Relaxed structures from a DFT study of Be on Ga's site next to interstitial H in Ga2O3 (C2/m); at a 4-fold site of Ga

They can include metastable forms, forms that only their symmetry keeps from distorting, and reference structures, such as a clean host or a free molecule. Many lattices were held, and may come from another functional. Learned potentials proposed many of the starting structures, and made any amorphous part.

A supercell with the defect (1 Be, 31 Ga, 1 H and 48 O atoms), relaxed in r2SCAN:
81
Lattice="-7.5171 -1.5199 5.6388 -6.1283 7.5996 -0.0022 -4.7395 -7.5996 -5.6432" pbc="T T T"
O -8.829 -3.046 -5.279
Ga -6.921 -6.075 -4.618
Ga -6.929 -3.023 -4.593
O -5.013 -6.058 -4.274
O -11.158 -1.502 -4.274
Ga -4.014 -4.523 -3.973
Ga -10.172 -3.032 -3.962
Ga -10.139 0.018 -3.964
O -7.313 -7.59 -3.468
O -7.306 -4.555 -3.465
O -7.285 -1.499 -3.442
O -9.687 -6.076 -2.232
O -9.684 -3.019 -2.191
O -3.583 -1.512 -2.214
O -9.698 0.002 -2.18
O -9.703 3.032 -2.191
Ga -6.842 -4.548 -1.684
Ga -12.963 -3.042 -1.677
Ga -6.852 -1.51 -1.658
Ga -12.967 0.005 -1.689
Ga -6.87 1.516 -1.684
O -11.941 -4.544 -1.382
O -5.849 -3.029 -1.377
O -11.978 -1.519 -1.414
O -5.84 0.014 -1.397
O -11.982 1.529 -1.413
O -5.834 3.014 -1.392
Ga -10.033 -7.598 -1.053
Ga -3.936 -3.048 -1.055
Ga -10.032 -4.554 -1.045
Ga -10.09 -1.497 -0.995
Ga -3.951 -0.034 -1.04
Ga -10.095 1.5 -0.999
O -8.156 -4.558 -0.357
O -14.282 -3.05 -0.359
O -14.301 0 -0.381
O -2.045 0.02 -0.391
O -8.17 4.56 -0.359
O -8.173 -1.508 -0.331
O -8.178 1.511 -0.337
O -10.209 -6.065 0.34
O -16.336 -1.529 0.347
O -4.103 1.516 0.289
O -10.223 -3.026 0.366
O -4.1 -1.527 0.35
O -10.321 -0.001 0.413
O -10.236 3.029 0.362
Ga -14.419 -1.493 1.045
Ga -8.379 -0.007 1.035
Ga -14.416 1.499 1.039
Ga -8.35 3.027 1.05
Ga -8.33 6.074 1.041
Ga -8.341 -3.046 1.058
O -12.518 -1.374 1.347
O -12.538 -4.516 1.37
O -6.429 -3.097 1.388
Be -11.693 -0.003 1.41
O -6.434 -0.024 1.368
O -12.518 1.368 1.352
O -6.427 3.038 1.37
Ga -11.591 -2.93 1.649
Ga -5.435 1.502 1.637
Ga -5.446 -1.561 1.659
Ga -11.595 2.925 1.656
O -8.676 -4.58 2.201
O -8.703 -1.512 2.241
O -14.894 0.003 2.196
O -8.706 1.496 2.236
O -8.697 4.553 2.194
H -10.173 -0.008 3.039
O -11.118 -0.005 3.254
O -11.093 3.021 3.43
O -11.077 6.068 3.425
Ga -8.166 -1.544 4
Ga -8.162 1.528 3.994
Ga -14.351 3.021 3.975
O -7.196 -0.008 4.274
O -13.336 4.528 4.275
Ga -11.461 1.548 4.608
Ga -11.425 4.558 4.595
O -9.555 1.494 5.248

A supercell with the defect (1 Be, 31 Ga, 1 H and 48 O atoms), relaxed in HSE06:
81
Lattice="-7.5171 -1.5199 5.6388 -6.1283 7.5996 -0.0022 -4.7395 -7.5996 -5.6432" pbc="T T T"
O -8.828 -3.046 -5.268
Ga -6.917 -6.074 -4.615
Ga -6.926 -3.019 -4.588
O -5.008 -6.058 -4.278
O -11.154 -1.504 -4.279
Ga -4.021 -4.522 -3.977
Ga -10.179 -3.034 -3.964
Ga -10.148 0.016 -3.969
O -7.288 -7.591 -3.465
O -7.281 -4.553 -3.463
O -7.261 -1.497 -3.437
O -9.71 -6.077 -2.233
O -9.71 -3.022 -2.194
O -3.606 -1.51 -2.214
O -9.722 0.001 -2.185
O -9.726 3.034 -2.195
Ga -6.836 -4.548 -1.681
Ga -12.959 -3.044 -1.674
Ga -6.842 -1.509 -1.654
Ga -12.963 0.004 -1.683
Ga -6.86 1.517 -1.68
O -11.95 -4.548 -1.377
O -5.854 -3.029 -1.372
O -11.986 -1.521 -1.409
O -5.841 0.015 -1.39
O -11.988 1.529 -1.41
O -5.838 3.017 -1.387
Ga -10.036 -7.598 -1.054
Ga -3.937 -3.049 -1.059
Ga -10.037 -4.555 -1.046
Ga -10.094 -1.497 -0.999
Ga -3.951 -0.037 -1.035
Ga -10.098 1.5 -1.005
O -8.159 -4.557 -0.367
O -14.287 -3.052 -0.368
O -14.305 0 -0.39
O -2.047 0.022 -0.4
O -8.172 4.561 -0.369
O -8.173 -1.507 -0.342
O -8.179 1.51 -0.347
O -10.207 -6.063 0.35
O -4.102 1.516 0.298
O -10.219 -3.024 0.373
O -16.334 -1.529 0.357
O -4.097 -1.527 0.361
O -10.319 -0.002 0.413
O -10.232 3.026 0.369
Ga -14.416 -1.491 1.05
Ga -8.377 -0.009 1.033
Ga -14.413 1.498 1.043
Ga -8.347 3.024 1.05
Ga -8.328 6.072 1.045
Ga -8.336 -3.048 1.058
O -12.515 -1.376 1.341
O -12.514 1.372 1.344
O -12.532 -4.512 1.366
O -6.422 -3.097 1.382
Be -11.692 -0.002 1.407
O -6.428 -0.025 1.364
O -6.423 3.036 1.365
Ga -11.592 -2.928 1.647
Ga -5.441 1.501 1.636
Ga -5.451 -1.562 1.657
Ga -11.596 2.924 1.654
O -8.651 -4.58 2.203
O -8.681 -1.513 2.239
O -14.869 0.004 2.201
O -8.685 1.492 2.236
O -8.674 4.549 2.196
H -10.186 -0.002 3.037
O -11.127 -0.003 3.254
O -11.117 3.021 3.431
O -11.101 6.067 3.424
Ga -8.164 -1.541 4
Ga -8.162 1.526 3.996
Ga -14.345 3.024 3.977
O -7.202 -0.007 4.279
O -13.343 4.533 4.279
Ga -11.465 1.552 4.613
Ga -11.429 4.56 4.594
O -9.558 1.492 5.24

A supercell with the defect (1 Be, 31 Ga, 1 H and 48 O atoms), relaxed in PBEsol:
81
Lattice="-7.5171 -1.5199 5.6388 -6.1283 7.5996 -0.0022 -4.7395 -7.5996 -5.6432" pbc="T T T"
O -8.831 -3.046 -5.279
Ga -6.919 -6.076 -4.616
Ga -6.93 -3.024 -4.589
O -5.01 -6.059 -4.273
O -11.156 -1.502 -4.275
Ga -4.014 -4.524 -3.972
Ga -10.175 -3.033 -3.96
Ga -10.14 0.017 -3.963
O -7.32 -7.59 -3.468
O -7.314 -4.557 -3.466
O -7.292 -1.501 -3.44
O -9.68 -6.076 -2.233
O -9.681 -3.018 -2.191
O -3.578 -1.512 -2.215
O -9.692 0.001 -2.18
O -9.697 3.031 -2.19
Ga -6.843 -4.549 -1.686
Ga -12.963 -3.042 -1.677
Ga -6.849 -1.511 -1.658
Ga -12.968 0.005 -1.688
Ga -6.871 1.516 -1.685
O -11.944 -4.545 -1.382
O -5.852 -3.031 -1.378
O -11.982 -1.519 -1.415
O -5.841 0.015 -1.399
O -11.985 1.529 -1.415
O -5.838 3.015 -1.394
Ga -10.031 -7.598 -1.054
Ga -3.937 -3.049 -1.059
Ga -10.033 -4.553 -1.048
Ga -10.092 -1.496 -0.996
Ga -3.95 -0.035 -1.046
Ga -10.097 1.499 -1
O -8.156 -4.557 -0.356
O -14.283 -3.052 -0.358
O -14.3 0 -0.379
O -2.045 0.022 -0.393
O -8.169 4.56 -0.358
O -8.171 -1.509 -0.331
O -8.177 1.512 -0.335
O -10.208 -6.064 0.34
O -16.335 -1.529 0.348
O -4.1 -1.528 0.349
O -4.105 1.515 0.282
O -10.224 -3.025 0.365
O -10.32 -0.001 0.414
O -10.237 3.028 0.363
Ga -8.376 -0.008 1.035
Ga -14.414 1.5 1.044
Ga -8.33 6.073 1.044
Ga -8.34 -3.045 1.061
Ga -14.416 -1.494 1.051
Ga -8.35 3.025 1.054
O -12.518 -1.376 1.35
O -12.537 -4.518 1.37
O -6.428 -3.094 1.388
Be -11.683 -0.002 1.439
O -6.431 -0.023 1.368
O -12.518 1.371 1.354
O -6.426 3.036 1.371
Ga -11.595 -2.931 1.648
Ga -5.434 1.502 1.637
Ga -5.445 -1.56 1.66
Ga -11.598 2.927 1.656
O -8.683 -4.578 2.202
O -8.709 -1.509 2.241
O -14.902 0.003 2.197
O -8.714 1.491 2.24
O -8.703 4.551 2.195
H -10.151 0.005 3.025
O -11.115 -0.002 3.229
O -11.089 3.022 3.43
O -11.071 6.067 3.426
Ga -8.164 -1.542 3.998
Ga -8.161 1.527 3.996
Ga -14.352 3.023 3.974
O -7.196 -0.007 4.276
O -13.339 4.53 4.275
Ga -11.464 1.549 4.603
Ga -11.427 4.559 4.594
O -9.557 1.491 5.247

A supercell with the defect (1 Be, 31 Ga, 1 H and 48 O atoms), relaxed in RPBE:
81
Lattice="-7.5171 -1.5199 5.6388 -6.1283 7.5996 -0.0022 -4.7395 -7.5996 -5.6432" pbc="T T T"
O -8.84 -3.046 -5.292
Ga -6.927 -6.077 -4.611
Ga -6.94 -3.028 -4.584
O -5.016 -6.058 -4.262
O -11.162 -1.497 -4.264
Ga -4.003 -4.523 -3.968
Ga -10.165 -3.028 -3.955
Ga -10.128 0.019 -3.955
O -7.369 -7.589 -3.464
O -7.365 -4.56 -3.462
O -7.342 -1.501 -3.436
O -9.631 -6.074 -2.241
O -9.627 -3.013 -2.195
O -3.531 -1.515 -2.224
O -9.643 0.001 -2.177
O -9.649 3.029 -2.193
Ga -6.85 -4.549 -1.69
Ga -12.969 -3.039 -1.682
Ga -6.865 -1.513 -1.66
Ga -12.973 0.006 -1.693
Ga -6.881 1.515 -1.689
O -11.933 -4.539 -1.394
O -5.847 -3.03 -1.391
O -11.972 -1.517 -1.432
O -5.84 0.011 -1.415
O -11.976 1.53 -1.432
O -5.834 3.014 -1.409
Ga -10.02 -7.597 -1.063
Ga -10.02 -4.552 -1.056
Ga -3.93 -3.05 -1.066
Ga -3.947 -0.037 -1.059
Ga -10.085 -1.494 -0.994
Ga -10.091 1.498 -0.999
O -14.29 -0.001 -0.371
O -2.039 0.024 -0.386
O -8.143 -4.558 -0.341
O -14.27 -3.05 -0.345
O -8.164 -1.51 -0.312
O -8.168 1.512 -0.32
O -8.161 4.562 -0.344
O -10.217 -6.064 0.327
O -16.344 -1.53 0.336
O -4.112 -1.528 0.335
O -4.113 1.515 0.264
O -10.234 -3.028 0.357
O -10.337 0 0.421
O -10.247 3.032 0.353
Ga -8.386 -0.005 1.049
Ga -8.339 6.077 1.049
Ga -8.351 -3.045 1.074
Ga -14.421 -1.495 1.057
Ga -14.419 1.5 1.05
Ga -8.356 3.029 1.063
O -12.545 -4.519 1.383
O -6.437 -3.098 1.404
O -12.521 -1.368 1.361
Be -11.68 -0.003 1.449
O -6.437 -0.022 1.381
O -12.522 1.362 1.367
O -6.429 3.04 1.383
Ga -5.425 1.503 1.636
Ga -11.594 -2.928 1.65
Ga -5.441 -1.562 1.662
Ga -11.595 2.921 1.658
O -8.734 -4.58 2.209
O -14.949 0.002 2.199
O -8.752 1.497 2.25
O -8.752 4.555 2.201
O -8.751 -1.508 2.255
H -10.145 -0.012 3.013
O -11.101 -0.006 3.204
O -11.039 3.022 3.421
O -11.022 6.067 3.418
Ga -8.162 -1.543 4.002
Ga -8.159 1.531 3.996
Ga -14.36 3.021 3.973
O -7.185 -0.006 4.263
O -13.329 4.526 4.263
Ga -11.457 1.548 4.589
Ga -11.416 4.559 4.587
O -9.548 1.491 5.255
